Relaxed structures from a DFT study of Li on Mo's site in Mo (Im-3m)

They can include metastable forms and reference structures, such as a clean host or a free molecule. Learned potentials proposed many of the starting structures, and made any amorphous part.

A periodic cell (LiMo215), relaxed in r2SCAN:
216
Lattice="-9.4532 9.4532 9.4532 9.4532 -9.4532 9.4532 9.4532 9.4532 -9.4532" pbc="T T T"
Mo 7.866 7.866 -7.866
Mo 6.307 6.307 -6.307
Mo 9.453 6.302 -6.302
Mo 6.302 9.453 -6.302
Mo 4.727 4.727 -4.727
Mo 7.88 4.731 -4.731
Mo 11.027 4.731 -4.731
Mo 4.731 7.88 -4.731
Mo 7.88 7.88 -4.723
Mo 4.731 11.027 -4.731
Mo 6.298 3.15 -3.15
Mo 9.453 3.151 -3.151
Mo 12.609 3.15 -3.15
Mo 3.15 6.298 -3.15
Mo 6.303 6.303 -3.156
Mo 9.453 6.303 -3.151
Mo 3.151 9.453 -3.151
Mo 6.303 9.453 -3.151
Mo 3.15 12.609 -3.15
Mo 3.146 3.146 -3.146
Mo 1.587 1.587 -1.587
Mo 4.73 1.573 -1.573
Mo 7.878 1.575 -1.575
Mo 11.029 1.575 -1.575
Mo 14.176 1.573 -1.573
Mo 1.573 4.73 -1.573
Mo 4.722 4.722 -1.574
Mo 7.877 4.727 -1.577
Mo 11.03 4.727 -1.577
Mo 1.575 7.878 -1.575
Mo 4.727 7.877 -1.577
Mo 7.878 7.878 -1.575
Mo 1.575 11.029 -1.575
Mo 4.727 11.03 -1.577
Mo 1.573 14.176 -1.573
Li 0 0 0
Mo 3.107 0 0
Mo 6.292 0 0
Mo 9.453 0 0
Mo 12.614 0 0
Mo 15.8 0 0
Mo 0 3.107 0
Mo 3.151 3.151 0
Mo 6.302 3.151 0
Mo 9.453 3.152 0
Mo 12.604 3.151 0
Mo 0 6.292 0
Mo 3.151 6.302 0
Mo 6.303 6.303 0
Mo 9.453 6.302 0
Mo 0 9.453 0
Mo 3.152 9.453 0
Mo 6.302 9.453 0
Mo 0 12.614 0
Mo 3.151 12.604 0
Mo 0 15.8 0
Mo 1.587 -1.587 1.587
Mo 4.73 -1.573 1.573
Mo 7.878 -1.575 1.575
Mo 11.029 -1.575 1.575
Mo 14.176 -1.573 1.573
Mo -1.587 1.587 1.587
Mo 1.587 1.587 1.587
Mo 4.73 1.573 1.573
Mo 7.878 1.575 1.575
Mo 11.029 1.575 1.575
Mo 14.176 1.573 1.573
Mo -1.573 4.73 1.573
Mo 1.573 4.73 1.573
Mo 4.722 4.722 1.574
Mo 7.877 4.727 1.577
Mo 11.03 4.727 1.577
Mo -1.575 7.878 1.575
Mo 1.575 7.878 1.575
Mo 4.727 7.877 1.577
Mo 7.878 7.878 1.575
Mo -1.575 11.029 1.575
Mo 1.575 11.029 1.575
Mo 4.727 11.03 1.577
Mo -1.573 14.176 1.573
Mo 1.573 14.176 1.573
Mo 3.146 -3.146 3.146
Mo 0 0 3.107
Mo -3.146 3.146 3.146
Mo 3.146 3.146 3.146
Mo 6.298 -3.15 3.15
Mo 9.453 -3.151 3.151
Mo 12.609 -3.15 3.15
Mo 3.151 0 3.151
Mo 6.302 0 3.151
Mo 9.453 0 3.152
Mo 12.604 0 3.151
Mo 0 3.151 3.151
Mo 6.298 3.15 3.15
Mo 9.453 3.151 3.151
Mo 12.609 3.15 3.15
Mo -3.15 6.298 3.15
Mo 0 6.302 3.151
Mo 3.15 6.298 3.15
Mo 6.303 6.303 3.156
Mo 9.453 6.303 3.151
Mo -3.151 9.453 3.151
Mo 0 9.453 3.152
Mo 3.151 9.453 3.151
Mo 6.303 9.453 3.151
Mo -3.15 12.609 3.15
Mo 0 12.604 3.151
Mo 3.15 12.609 3.15
Mo 4.727 -4.727 4.727
Mo 7.88 -4.731 4.731
Mo 11.027 -4.731 4.731
Mo 1.573 -1.573 4.73
Mo 4.722 -1.574 4.722
Mo 7.877 -1.577 4.727
Mo 11.03 -1.577 4.727
Mo -1.573 1.573 4.73
Mo 1.573 1.573 4.73
Mo 4.722 1.574 4.722
Mo 7.877 1.577 4.727
Mo 11.03 1.577 4.727
Mo -4.727 4.727 4.727
Mo -1.574 4.722 4.722
Mo 1.574 4.722 4.722
Mo 4.727 4.727 4.727
Mo 7.88 4.731 4.731
Mo 11.027 4.731 4.731
Mo -4.731 7.88 4.731
Mo -1.577 7.877 4.727
Mo 1.577 7.877 4.727
Mo 4.731 7.88 4.731
Mo 7.88 7.88 4.723
Mo -4.731 11.027 4.731
Mo -1.577 11.03 4.727
Mo 1.577 11.03 4.727
Mo 4.731 11.027 4.731
Mo 6.307 -6.307 6.307
Mo 9.453 -6.302 6.302
Mo 3.15 -3.15 6.298
Mo 6.303 -3.156 6.303
Mo 9.453 -3.151 6.303
Mo 0 0 6.292
Mo 3.151 0 6.302
Mo 6.303 0 6.303
Mo 9.453 0 6.302
Mo -3.15 3.15 6.298
Mo 0 3.151 6.302
Mo 3.15 3.15 6.298
Mo 6.303 3.156 6.303
Mo 9.453 3.151 6.303
Mo -6.307 6.307 6.307
Mo -3.156 6.303 6.303
Mo 0 6.303 6.303
Mo 3.156 6.303 6.303
Mo 6.307 6.307 6.307
Mo 9.453 6.302 6.302
Mo -6.302 9.453 6.302
Mo -3.151 9.453 6.303
Mo 0 9.453 6.302
Mo 3.151 9.453 6.303
Mo 6.302 9.453 6.302
Mo 7.866 -7.866 7.866
Mo 4.731 -4.731 7.88
Mo 7.88 -4.723 7.88
Mo 1.575 -1.575 7.878
Mo 4.727 -1.577 7.877
Mo 7.878 -1.575 7.878
Mo -1.575 1.575 7.878
Mo 1.575 1.575 7.878
Mo 4.727 1.577 7.877
Mo 7.878 1.575 7.878
Mo -4.731 4.731 7.88
Mo -1.577 4.727 7.877
Mo 1.577 4.727 7.877
Mo 4.731 4.731 7.88
Mo 7.88 4.723 7.88
Mo -7.866 7.866 7.866
Mo -4.723 7.88 7.88
Mo -1.575 7.878 7.878
Mo 1.575 7.878 7.878
Mo 4.723 7.88 7.88
Mo 7.866 7.866 7.866
Mo 6.302 -6.302 9.453
Mo 3.151 -3.151 9.453
Mo 6.303 -3.151 9.453
Mo 0 0 9.453
Mo 3.152 0 9.453
Mo 6.302 0 9.453
Mo -3.151 3.151 9.453
Mo 0 3.152 9.453
Mo 3.151 3.151 9.453
Mo 6.303 3.151 9.453
Mo -6.302 6.302 9.453
Mo -3.151 6.303 9.453
Mo 0 6.302 9.453
Mo 3.151 6.303 9.453
Mo 6.302 6.302 9.453
Mo 4.731 -4.731 11.027
Mo 1.575 -1.575 11.029
Mo 4.727 -1.577 11.03
Mo -1.575 1.575 11.029
Mo 1.575 1.575 11.029
Mo 4.727 1.577 11.03
Mo -4.731 4.731 11.027
Mo -1.577 4.727 11.03
Mo 1.577 4.727 11.03
Mo 4.731 4.731 11.027
Mo 3.15 -3.15 12.609
Mo 0 0 12.614
Mo 3.151 0 12.604
Mo -3.15 3.15 12.609
Mo 0 3.151 12.604
Mo 3.15 3.15 12.609
Mo 1.573 -1.573 14.176
Mo -1.573 1.573 14.176
Mo 1.573 1.573 14.176
Mo 0 0 15.8
